Relaxed structures from a DFT study of these cases:
- the reaction C2H3O2* + H2 → AcOH + H* at a full inhibitor layer of acetic acid (bound by AcOH + OH* → C2H3O2* + H2O; 5.6 per nm²) on Cu2O(100) with 5.6 bridging OH per nm² (a model of copper's native oxide)
- H2 adsorbed on a full inhibitor layer of acetic acid (bound by AcOH + OH* → C2H3O2* + H2O; 5.6 per nm²) on Cu2O(100) with 5.6 bridging OH per nm² (a model of copper's native oxide)

They can include metastable forms and reference structures, such as a clean host or a free molecule. Learned potentials proposed many of the starting structures, and made any amorphous part.

A slab (C16Cu64H32O48), relaxed in r2SCAN+rVV10 with the first 56 atoms held:
160
Lattice="11.9648 0 0 0 11.9648 0 0 0 27.5" pbc="T T F"
H 2.984 0.804 6.008
H 8.967 0.816 6.012
H 5.975 3.802 6.002
H 11.955 3.81 6.005
H 2.991 6.791 6.003
H 8.97 6.787 6
H 5.982 9.79 6.003
H 11.963 9.783 6.015
O 5.976 2.989 6.521
O 11.957 2.994 6.521
O 2.989 5.976 6.522
O 8.971 5.975 6.521
O 5.98 8.975 6.521
O 11.962 8.967 6.53
O 2.984 11.954 6.526
O 8.966 11.963 6.525
Cu 1.565 0.014 7.71
Cu 4.402 0.014 7.711
Cu 7.549 0.019 7.711
Cu 10.384 0.017 7.71
Cu 1.411 3.013 7.706
Cu 4.558 3.011 7.706
Cu 7.394 3.013 7.707
Cu 10.54 3.014 7.707
Cu 1.57 6.001 7.706
Cu 4.406 5.999 7.708
Cu 7.552 5.999 7.706
Cu 10.388 6.001 7.708
Cu 1.416 8.988 7.714
Cu 4.563 8.997 7.706
Cu 7.397 8.995 7.708
Cu 10.542 8.988 7.713
O 5.975 0.001 8.656
O 2.984 2.989 8.651
O 8.967 2.991 8.653
O 5.98 5.982 8.652
O 11.962 5.983 8.652
O 2.992 8.972 8.655
O 8.968 8.971 8.656
O 11.957 11.963 8.655
Cu 2.983 1.487 9.713
Cu 5.978 1.505 9.71
Cu 8.969 1.488 9.714
Cu 11.959 1.503 9.708
Cu 2.985 4.491 9.708
Cu 5.98 4.481 9.716
Cu 8.97 4.493 9.71
Cu 11.96 4.482 9.714
Cu 2.989 7.469 9.715
Cu 5.978 7.486 9.708
Cu 8.969 7.469 9.718
Cu 11.961 7.485 9.71
Cu 2.986 10.476 9.71
Cu 5.977 10.463 9.717
Cu 8.969 10.476 9.71
Cu 11.958 10.46 9.715
O 3.001 0 10.791
O 0.05 2.995 10.792
O 5.953 2.993 10.789
O 2.958 5.969 10.777
O 9.005 5.968 10.782
O 5.948 8.975 10.807
O 11.924 8.974 10.803
O 8.978 11.962 10.786
Cu 7.464 2.858 11.821
Cu 10.507 2.893 11.833
Cu 4.455 6.045 11.827
Cu 7.491 6.026 11.813
Cu 7.46 8.918 11.848
Cu 1.52 0.013 11.872
Cu 1.514 2.905 11.898
Cu 4.477 2.909 11.875
Cu 1.495 6.002 11.874
Cu 10.484 5.959 11.869
Cu 10.41 8.948 11.861
Cu 1.464 8.97 11.859
Cu 4.455 8.971 11.888
Cu 4.454 11.883 11.916
Cu 7.516 11.856 11.893
Cu 10.442 11.958 11.899
O 8.983 2.625 12.82
O 5.975 6.17 12.828
O 0.014 0.084 12.917
O 0.011 6.045 12.939
O 8.923 8.897 12.931
O 2.946 9.009 12.92
O 5.998 11.831 12.922
O 3.005 2.727 12.958
Cu 9.064 10.749 13.584
Cu 2.935 10.828 13.636
Cu 8.966 4.269 13.654
Cu 5.963 4.539 13.67
Cu 6.016 1.454 13.844
Cu 2.973 4.336 13.84
Cu 3.002 7.422 13.818
Cu 11.881 4.473 13.858
Cu 8.892 7.331 13.862
Cu 11.735 7.564 13.926
Cu 11.619 10.561 13.92
Cu 11.869 1.545 13.999
Cu 8.99 1.298 14.127
Cu 5.912 7.519 14.089
Cu 3.046 1.38 14.236
Cu 5.42 10.806 14.323
O 5.997 3.04 14.791
O 8.877 5.741 14.816
O 2.948 5.874 14.871
O 11.801 3.05 15.047
O 11.453 9.051 14.987
O 8.209 10.567 15.339
O 2.011 10.777 15.356
O 5.945 8.158 15.801
O 8.876 0.668 15.871
O 2.953 0.738 15.983
O 4.985 10.18 15.991
C 5.871 3.357 16.09
C 8.671 5.324 16.074
C 2.876 6.074 16.192
C 8.442 11.476 16.176
C 2.391 11.588 16.24
C 11.664 3.362 16.347
O 8.67 4.134 16.316
C 11.358 9.215 16.313
O 5.673 4.511 16.407
H 2.75 3.932 16.492
C 5.418 9.088 16.466
H 11.273 7.08 16.647
O 2.888 7.209 16.63
H 5.397 1.37 16.726
O 11.626 4.524 16.688
H 8.666 7.383 16.731
O 11.092 10.304 16.78
H 10.867 1.467 16.928
H 7.07 1.899 17.001
C 6.023 2.211 17.034
C 2.759 4.862 17.062
C 8.406 6.387 17.089
C 11.649 7.989 17.119
H 0.627 1.682 17.228
H 0.773 7.884 17.178
C 11.621 2.183 17.263
H 7.333 6.362 17.293
H 1.836 4.947 17.635
C 8.144 11.212 17.622
H 3.606 4.852 17.746
C 2.157 11.229 17.675
H 2.523 10.216 17.84
H 7.07 11.346 17.776
C 5.286 8.876 17.944
H 8.4 10.183 17.867
H 1.08 11.214 17.858
H 5.767 2.525 18.043
H 8.944 6.145 18.004
H 11.246 8.096 18.123
H 4.451 8.188 18.1
H 11.412 2.51 18.278
H 6.187 8.404 18.333
H 2.647 11.931 18.344
H 8.685 11.903 18.263
H 5.088 9.812 18.461

A slab (C16Cu64H34O48), relaxed in r2SCAN+rVV10 with the first 56 atoms held:
162
Lattice="11.9648 0 0 0 11.9648 0 0 0 27.5" pbc="T T F"
H 2.984 0.804 6.008
H 8.967 0.816 6.012
H 5.975 3.802 6.002
H 11.955 3.81 6.005
H 2.991 6.791 6.003
H 8.97 6.787 6
H 5.982 9.79 6.003
H 11.963 9.783 6.015
O 5.976 2.989 6.521
O 11.957 2.994 6.521
O 2.989 5.976 6.522
O 8.971 5.975 6.521
O 5.98 8.975 6.521
O 11.962 8.967 6.53
O 2.984 11.954 6.526
O 8.966 11.963 6.525
Cu 1.565 0.014 7.71
Cu 4.402 0.014 7.711
Cu 7.549 0.019 7.711
Cu 10.384 0.017 7.71
Cu 1.411 3.013 7.706
Cu 4.558 3.011 7.706
Cu 7.394 3.013 7.707
Cu 10.54 3.014 7.707
Cu 1.57 6.001 7.706
Cu 4.406 5.999 7.708
Cu 7.552 5.999 7.706
Cu 10.388 6.001 7.708
Cu 1.416 8.988 7.714
Cu 4.563 8.997 7.706
Cu 7.397 8.995 7.708
Cu 10.542 8.988 7.713
O 5.975 0.001 8.656
O 2.984 2.989 8.651
O 8.967 2.991 8.653
O 5.98 5.982 8.652
O 11.962 5.983 8.652
O 2.992 8.972 8.655
O 8.968 8.971 8.656
O 11.957 11.963 8.655
Cu 2.983 1.487 9.713
Cu 5.978 1.505 9.71
Cu 8.969 1.488 9.714
Cu 11.959 1.503 9.708
Cu 2.985 4.491 9.708
Cu 5.98 4.481 9.716
Cu 8.97 4.493 9.71
Cu 11.96 4.482 9.714
Cu 2.989 7.469 9.715
Cu 5.978 7.486 9.708
Cu 8.969 7.469 9.718
Cu 11.961 7.485 9.71
Cu 2.986 10.476 9.71
Cu 5.977 10.463 9.717
Cu 8.969 10.476 9.71
Cu 11.958 10.46 9.715
O 9.032 -0.001 10.783
O 0.055 2.995 10.794
O 5.895 2.991 10.79
O 2.96 5.975 10.779
O 9.001 5.969 10.787
O 5.973 8.972 10.8
O 11.916 8.974 10.798
O 3.001 11.96 10.794
Cu 7.43 2.884 11.789
Cu 10.495 2.927 11.815
Cu 7.482 6.038 11.819
Cu 4.46 6.077 11.826
Cu 7.486 8.916 11.839
Cu 1.452 9.041 11.849
Cu 4.529 11.88 11.812
Cu 10.487 0.026 11.906
Cu 1.521 2.912 11.905
Cu 4.405 2.9 11.879
Cu 1.486 6.028 11.863
Cu 10.479 5.977 11.881
Cu 10.414 8.944 11.866
Cu 4.487 9.016 11.883
Cu 7.572 11.847 11.888
Cu 1.576 0.033 11.959
O 8.954 2.697 12.789
O 5.971 6.192 12.846
O 0.014 6.071 12.948
O 8.935 8.909 12.938
O 2.956 9.168 12.886
O 6.03 11.701 12.864
O 0.034 0.145 12.957
O 2.969 2.734 13.007
Cu 5.916 4.523 13.628
Cu 9.123 10.765 13.579
Cu 6.007 1.365 13.742
Cu 8.927 4.325 13.656
Cu 2.971 7.539 13.741
Cu 3.405 0.942 13.762
Cu 2.967 4.379 13.8
Cu 11.776 4.511 13.878
Cu 8.858 7.352 13.872
Cu 11.755 7.596 13.934
Cu 11.677 10.602 13.943
Cu 8.864 1.312 14.048
Cu 11.672 1.596 14.009
Cu 5.748 7.612 14.019
Cu 2.532 10.494 14.108
Cu 5.185 10.916 14.303
O 5.959 2.964 14.684
O 8.787 5.777 14.842
O 2.892 5.967 14.764
O 11.526 9.09 15.003
O 11.54 3.094 15.06
O 8.246 10.509 15.31
O 2.978 1.175 15.657
O 5.676 8.268 15.73
O 1.876 11.192 15.694
O 8.611 0.695 15.788
C 5.706 3.262 15.968
O 4.796 10.318 16.007
C 8.447 5.371 16.072
C 2.681 6.197 16.063
C 8.31 11.468 16.117
C 2.296 0.293 16.242
C 11.337 3.415 16.349
O 8.437 4.183 16.33
O 5.427 4.407 16.266
C 11.253 9.226 16.315
H 2.505 4.068 16.406
C 5.189 9.191 16.435
H 5.402 1.221 16.545
O 2.597 7.347 16.46
H 10.831 7.127 16.551
O 11.442 4.57 16.705
H 8.3 7.44 16.692
O 11.002 10.314 16.783
H 11.269 1.314 16.871
C 5.85 2.136 16.935
C 2.561 5.006 16.959
C 8.051 6.438 17.041
H 6.921 1.968 17.07
C 11.322 7.944 17.083
C 10.939 2.285 17.24
H 6.966 6.369 17.155
H 0.409 7.664 17.182
H 9.847 2.277 17.257
H 3.447 4.978 17.595
H 1.673 5.128 17.577
C 7.973 11.221 17.558
C 1.974 0.477 17.694
H 6.889 11.307 17.674
H 8.274 10.214 17.838
H 1.924 1.535 17.947
H 5.397 2.407 17.886
C 5.071 8.923 17.906
H 8.514 6.232 18.005
H 4.318 8.146 18.044
H 1.053 11.923 17.95
H 10.888 8.075 18.071
H 11.303 2.469 18.249
H 8.454 11.955 18.201
H 2.789 0.025 18.266
H 6.021 8.543 18.282
H 1.979 9.105 18.354
H 4.776 9.817 18.449
H 1.691 9.455 18.944

A slab (C16Cu64H34O48), relaxed in r2SCAN+rVV10 with the first 56 atoms held:
162
Lattice="11.9648 0 0 0 11.9648 0 0 0 27.5" pbc="T T F"
H 2.984 0.804 6.008
H 8.967 0.816 6.012
H 5.975 3.802 6.002
H 11.955 3.81 6.005
H 2.991 6.791 6.003
H 8.97 6.787 6
H 5.982 9.79 6.003
H 11.963 9.783 6.015
O 5.976 2.989 6.521
O 11.957 2.994 6.521
O 2.989 5.976 6.522
O 8.971 5.975 6.521
O 5.98 8.975 6.521
O 11.962 8.967 6.53
O 2.984 11.954 6.526
O 8.966 11.963 6.525
Cu 1.565 0.014 7.71
Cu 4.402 0.014 7.711
Cu 7.549 0.019 7.711
Cu 10.384 0.017 7.71
Cu 1.411 3.013 7.706
Cu 4.558 3.011 7.706
Cu 7.394 3.013 7.707
Cu 10.54 3.014 7.707
Cu 1.57 6.001 7.706
Cu 4.406 5.999 7.708
Cu 7.552 5.999 7.706
Cu 10.388 6.001 7.708
Cu 1.416 8.988 7.714
Cu 4.563 8.997 7.706
Cu 7.397 8.995 7.708
Cu 10.542 8.988 7.713
O 5.975 0.001 8.656
O 2.984 2.989 8.651
O 8.967 2.991 8.653
O 5.98 5.982 8.652
O 11.962 5.983 8.652
O 2.992 8.972 8.655
O 8.968 8.971 8.656
O 11.957 11.963 8.655
Cu 2.983 1.487 9.713
Cu 5.978 1.505 9.71
Cu 8.969 1.488 9.714
Cu 11.959 1.503 9.708
Cu 2.985 4.491 9.708
Cu 5.98 4.481 9.716
Cu 8.97 4.493 9.71
Cu 11.96 4.482 9.714
Cu 2.989 7.469 9.715
Cu 5.978 7.486 9.708
Cu 8.969 7.469 9.718
Cu 11.961 7.485 9.71
Cu 2.986 10.476 9.71
Cu 5.977 10.463 9.717
Cu 8.969 10.476 9.71
Cu 11.958 10.46 9.715
O 3.024 0 10.796
O 5.916 2.987 10.783
O 11.961 2.993 10.794
O 3.001 5.98 10.79
O 8.982 5.971 10.791
O 6.009 8.97 10.789
O 11.835 8.971 10.785
O 9.051 11.961 10.788
Cu 7.416 2.832 11.824
Cu 7.472 5.928 11.841
Cu 1.387 9.018 11.799
Cu 10.505 0.046 11.922
Cu 1.562 0.08 11.911
Cu 10.457 2.887 11.851
Cu 1.47 3.014 11.885
Cu 4.424 3.002 11.856
Cu 10.468 5.921 11.877
Cu 1.514 5.964 11.866
Cu 4.5 6.005 11.86
Cu 7.435 8.893 11.94
Cu 10.355 8.908 11.877
Cu 4.518 9.002 11.857
Cu 7.595 11.831 11.899
Cu 4.531 11.876 11.86
O 8.926 2.616 12.833
O 2.924 9.13 12.77
O 0.021 5.931 12.929
O 5.993 6.021 12.909
O 6.056 11.646 12.882
O 0.063 0.166 12.967
O 2.953 3.01 12.96
O 8.915 8.874 12.996
Cu 9.182 10.746 13.585
Cu 8.859 4.265 13.668
Cu 5.901 4.395 13.74
Cu 3.059 7.575 13.72
Cu 5.862 7.817 13.681
Cu 5.983 1.281 13.78
Cu 3.115 1.394 13.812
Cu 11.782 10.549 13.84
Cu 3.045 10.607 13.844
Cu 11.614 4.428 13.91
Cu 3.029 4.559 13.931
Cu 8.822 7.313 13.915
Cu 11.819 7.493 13.862
Cu 8.886 1.253 14.115
Cu 11.674 1.543 14.139
Cu 5.709 10.381 14.203
O 5.873 2.835 14.78
O 8.748 5.726 14.86
O 3 6.131 14.9
O 11.693 9.024 14.895
O 3.15 0.019 15.094
O 11.262 3.06 15.128
O 8.463 10.4 15.381
O 5.808 7.698 15.604
O 8.668 0.609 15.849
O 5.332 9.855 15.949
C 2.204 0.163 16.038
O 1.395 1.072 15.972
C 5.608 3.015 16.083
C 8.426 5.281 16.078
C 2.721 6.524 16.145
C 11.418 9.215 16.197
C 8.469 11.364 16.185
O 8.315 4.084 16.265
C 5.496 8.661 16.348
C 11.187 3.428 16.412
O 2.632 7.718 16.387
H 5.327 0.913 16.458
O 5.301 4.113 16.494
H 10.976 7.113 16.471
O 11.275 10.338 16.63
O 11.353 4.596 16.715
H 8.327 7.323 16.781
H 2.359 10.126 16.779
C 5.766 1.795 16.933
H 1.579 4.92 16.895
H 6.838 1.616 17.037
C 11.366 7.969 17.022
H 11.181 1.377 17.07
H 3.331 4.723 17.091
C 2.51 5.437 17.139
C 8.23 6.303 17.151
C 2.308 11.149 17.161
H 0.429 7.726 17.307
H 9.732 2.331 17.421
C 10.824 2.355 17.384
H 7.234 6.154 17.565
C 8.177 11.094 17.631
H 7.091 11.034 17.748
H 3.252 11.333 17.682
C 5.332 8.402 17.819
H 1.466 11.262 17.836
H 5.322 1.964 17.912
H 8.964 6.11 17.935
H 10.784 8.147 17.923
H 8.608 10.136 17.918
H 5.087 7.357 17.993
H 2.172 2.256 18.112
H 2.424 5.859 18.138
H 4.561 9.047 18.233
H 6.278 8.629 18.317
H 8.562 11.889 18.265
H 11.207 2.617 18.368
H 2.628 2.529 18.633

A slab (C16Cu64H32O48), relaxed in r2SCAN+rVV10 with the first 56 atoms held:
160
Lattice="11.9648 0 0 0 11.9648 0 0 0 27.5" pbc="T T F"
H 2.984 0.804 6.008
H 8.967 0.816 6.012
H 5.975 3.802 6.002
H 11.955 3.81 6.005
H 2.991 6.791 6.003
H 8.97 6.787 6
H 5.982 9.79 6.003
H 11.963 9.783 6.015
O 5.976 2.989 6.521
O 11.957 2.994 6.521
O 2.989 5.976 6.522
O 8.971 5.975 6.521
O 5.98 8.975 6.521
O 11.962 8.967 6.53
O 2.984 11.954 6.526
O 8.966 11.963 6.525
Cu 1.565 0.014 7.71
Cu 4.402 0.014 7.711
Cu 7.549 0.019 7.711
Cu 10.384 0.017 7.71
Cu 1.411 3.013 7.706
Cu 4.558 3.011 7.706
Cu 7.394 3.013 7.707
Cu 10.54 3.014 7.707
Cu 1.57 6.001 7.706
Cu 4.406 5.999 7.708
Cu 7.552 5.999 7.706
Cu 10.388 6.001 7.708
Cu 1.416 8.988 7.714
Cu 4.563 8.997 7.706
Cu 7.397 8.995 7.708
Cu 10.542 8.988 7.713
O 5.975 0.001 8.656
O 2.984 2.989 8.651
O 8.967 2.991 8.653
O 5.98 5.982 8.652
O 11.962 5.983 8.652
O 2.992 8.972 8.655
O 8.968 8.971 8.656
O 11.957 11.963 8.655
Cu 2.983 1.487 9.713
Cu 5.978 1.505 9.71
Cu 8.969 1.488 9.714
Cu 11.959 1.503 9.708
Cu 2.985 4.491 9.708
Cu 5.98 4.481 9.716
Cu 8.97 4.493 9.71
Cu 11.96 4.482 9.714
Cu 2.989 7.469 9.715
Cu 5.978 7.486 9.708
Cu 8.969 7.469 9.718
Cu 11.961 7.485 9.71
Cu 2.986 10.476 9.71
Cu 5.977 10.463 9.717
Cu 8.969 10.476 9.71
Cu 11.958 10.46 9.715
O 3 0 10.791
O 0.05 2.995 10.792
O 5.957 2.992 10.789
O 2.959 5.969 10.777
O 9.007 5.968 10.782
O 5.945 8.975 10.807
O 11.926 8.974 10.803
O 8.975 11.962 10.786
Cu 7.467 2.862 11.823
Cu 10.508 2.892 11.834
Cu 4.456 6.044 11.826
Cu 7.493 6.024 11.814
Cu 7.458 8.917 11.845
Cu 1.519 0.014 11.873
Cu 1.515 2.905 11.897
Cu 4.48 2.909 11.874
Cu 1.497 5.998 11.875
Cu 10.485 5.956 11.87
Cu 10.411 8.947 11.858
Cu 1.463 8.969 11.862
Cu 4.455 8.968 11.892
Cu 4.453 11.883 11.916
Cu 7.515 11.859 11.895
Cu 10.438 11.961 11.901
O 8.985 2.631 12.824
O 5.976 6.167 12.828
O 0.013 0.085 12.916
O 0.013 6.043 12.94
O 8.923 8.897 12.927
O 2.946 9.006 12.924
O 5.997 11.834 12.922
O 3.007 2.726 12.956
Cu 9.06 10.747 13.585
Cu 2.934 10.826 13.636
Cu 8.994 4.273 13.66
Cu 5.941 4.539 13.673
Cu 6.018 1.457 13.846
Cu 2.979 4.335 13.838
Cu 2.999 7.42 13.822
Cu 11.885 4.472 13.861
Cu 8.895 7.334 13.861
Cu 11.74 7.567 13.92
Cu 11.618 10.562 13.919
Cu 11.881 1.547 13.997
Cu 8.973 1.297 14.123
Cu 5.902 7.524 14.079
Cu 3.04 1.376 14.231
Cu 5.418 10.814 14.326
O 5.984 3.041 14.794
O 8.902 5.747 14.82
O 2.939 5.871 14.873
O 11.452 9.05 14.984
O 11.811 3.048 15.05
O 8.198 10.563 15.339
O 2.007 10.774 15.354
O 5.931 8.162 15.792
O 8.86 0.666 15.868
O 2.945 0.738 15.98
O 4.983 10.189 15.993
C 5.866 3.359 16.094
C 8.668 5.328 16.073
C 2.877 6.066 16.195
C 8.429 11.473 16.175
C 2.383 11.587 16.238
C 11.657 3.355 16.349
O 8.66 4.137 16.312
C 11.353 9.209 16.31
O 5.665 4.513 16.41
H 2.738 3.923 16.488
C 5.412 9.092 16.463
H 11.258 7.075 16.641
O 2.901 7.199 16.637
H 5.41 1.369 16.734
O 11.616 4.516 16.694
H 8.655 7.386 16.734
O 11.081 10.294 16.781
H 10.863 1.45 16.903
H 7.079 1.914 17.005
C 6.029 2.217 17.04
C 2.753 4.852 17.06
C 8.387 6.39 17.086
C 11.647 7.98 17.109
H 0.771 7.867 17.155
H 0.612 1.684 17.253
C 11.599 2.173 17.26
H 7.311 6.365 17.272
H 1.831 4.94 17.635
C 8.135 11.212 17.621
H 3.601 4.835 17.743
C 2.15 11.228 17.672
H 2.52 10.215 17.839
H 7.062 11.352 17.779
C 5.291 8.877 17.942
H 8.387 10.182 17.867
H 1.073 11.208 17.854
H 5.772 2.531 18.048
H 8.909 6.145 18.01
H 11.257 8.087 18.119
H 4.474 8.169 18.101
H 11.357 2.496 18.269
H 6.206 8.428 18.326
H 2.636 11.932 18.342
H 8.682 11.901 18.26
H 5.074 9.808 18.459

A slab (C16Cu64H32O48), relaxed in r2SCAN+rVV10 with the first 56 atoms held:
160
Lattice="11.9648 0 0 0 11.9648 0 0 0 27.5" pbc="T T F"
H 2.984 0.804 6.008
H 8.967 0.816 6.012
H 5.975 3.802 6.002
H 11.955 3.81 6.005
H 2.991 6.791 6.003
H 8.97 6.787 6
H 5.982 9.79 6.003
H 11.963 9.783 6.015
O 5.976 2.989 6.521
O 11.957 2.994 6.521
O 2.989 5.976 6.522
O 8.971 5.975 6.521
O 5.98 8.975 6.521
O 11.962 8.967 6.53
O 2.984 11.954 6.526
O 8.966 11.963 6.525
Cu 1.565 0.014 7.71
Cu 4.402 0.014 7.711
Cu 7.549 0.019 7.711
Cu 10.384 0.017 7.71
Cu 1.411 3.013 7.706
Cu 4.558 3.011 7.706
Cu 7.394 3.013 7.707
Cu 10.54 3.014 7.707
Cu 1.57 6.001 7.706
Cu 4.406 5.999 7.708
Cu 7.552 5.999 7.706
Cu 10.388 6.001 7.708
Cu 1.416 8.988 7.714
Cu 4.563 8.997 7.706
Cu 7.397 8.995 7.708
Cu 10.542 8.988 7.713
O 5.975 0.001 8.656
O 2.984 2.989 8.651
O 8.967 2.991 8.653
O 5.98 5.982 8.652
O 11.962 5.983 8.652
O 2.992 8.972 8.655
O 8.968 8.971 8.656
O 11.957 11.963 8.655
Cu 2.983 1.487 9.713
Cu 5.978 1.505 9.71
Cu 8.969 1.488 9.714
Cu 11.959 1.503 9.708
Cu 2.985 4.491 9.708
Cu 5.98 4.481 9.716
Cu 8.97 4.493 9.71
Cu 11.96 4.482 9.714
Cu 2.989 7.469 9.715
Cu 5.978 7.486 9.708
Cu 8.969 7.469 9.718
Cu 11.961 7.485 9.71
Cu 2.986 10.476 9.71
Cu 5.977 10.463 9.717
Cu 8.969 10.476 9.71
Cu 11.958 10.46 9.715
O 0.053 2.995 10.794
O 5.899 2.992 10.791
O 2.966 5.974 10.781
O 8.999 5.967 10.788
O 5.979 8.973 10.799
O 11.918 8.974 10.796
O 3.004 11.96 10.794
O 9.021 11.964 10.783
Cu 7.432 2.877 11.795
Cu 10.493 2.917 11.818
Cu 4.463 6.088 11.832
Cu 7.482 6.055 11.825
Cu 7.497 8.914 11.827
Cu 1.454 9.035 11.845
Cu 4.525 11.885 11.822
Cu 10.481 0.021 11.898
Cu 1.521 2.909 11.903
Cu 4.409 2.901 11.878
Cu 1.489 6.03 11.862
Cu 10.481 5.978 11.879
Cu 10.418 8.945 11.865
Cu 4.491 9.012 11.876
Cu 7.56 11.851 11.888
Cu 1.576 0.025 11.954
O 8.955 2.675 12.794
O 0.03 0.136 12.946
O 0.016 6.079 12.946
O 5.973 6.225 12.856
O 8.939 8.897 12.935
O 2.961 9.15 12.879
O 6.026 11.719 12.877
O 2.971 2.727 13.003
Cu 5.919 4.549 13.624
Cu 9.118 10.757 13.565
Cu 8.938 4.303 13.659
Cu 2.952 7.524 13.741
Cu 3.38 0.942 13.776
Cu 5.995 1.384 13.753
Cu 2.957 4.369 13.8
Cu 11.794 4.511 13.867
Cu 8.888 7.334 13.86
Cu 11.664 10.593 13.93
Cu 11.68 1.587 14.001
Cu 11.753 7.593 13.951
Cu 8.859 1.298 14.062
Cu 5.701 7.591 14.077
Cu 2.527 10.482 14.09
Cu 5.191 10.915 14.307
O 5.956 2.99 14.683
O 8.818 5.762 14.833
O 2.871 5.953 14.767
O 11.563 3.091 15.048
O 11.512 9.093 15.011
O 8.215 10.49 15.281
O 2.957 1.138 15.677
O 1.858 11.154 15.681
O 8.589 0.666 15.795
O 5.563 8.238 15.788
C 5.724 3.303 15.967
O 4.766 10.331 16.003
C 8.481 5.382 16.073
C 2.632 6.182 16.061
C 8.275 11.437 16.102
C 2.281 0.243 16.249
C 11.362 3.412 16.337
O 5.468 4.456 16.257
C 11.244 9.272 16.317
H 2.469 4.055 16.412
O 8.463 4.202 16.357
O 2.499 7.33 16.448
C 5.085 9.19 16.459
H 5.333 1.292 16.578
H 10.964 7.154 16.632
O 11.472 4.565 16.695
H 8.411 7.46 16.667
O 10.973 10.374 16.742
H 11.296 1.31 16.854
C 5.855 2.181 16.938
H 6.92 1.949 17.02
C 2.566 4.991 16.963
C 8.09 6.478 17.012
H 6.998 6.471 17.061
C 11.355 8.033 17.147
H 9.87 2.267 17.238
C 10.963 2.279 17.225
H 0.454 7.842 17.318
H 3.499 4.958 17.529
C 7.917 11.175 17.536
H 1.727 5.114 17.644
C 1.969 0.39 17.708
H 6.86 11.416 17.673
H 8.072 10.126 17.775
H 5.466 2.483 17.907
C 4.852 8.952 17.92
H 1.034 11.852 17.95
H 1.946 1.438 17.997
H 8.485 6.26 18.003
H 3.872 8.478 18.012
H 10.852 8.177 18.1
H 11.321 2.461 18.236
H 8.506 11.809 18.196
H 5.598 8.267 18.318
H 2.774 11.862 18.26
H 4.85 9.889 18.474
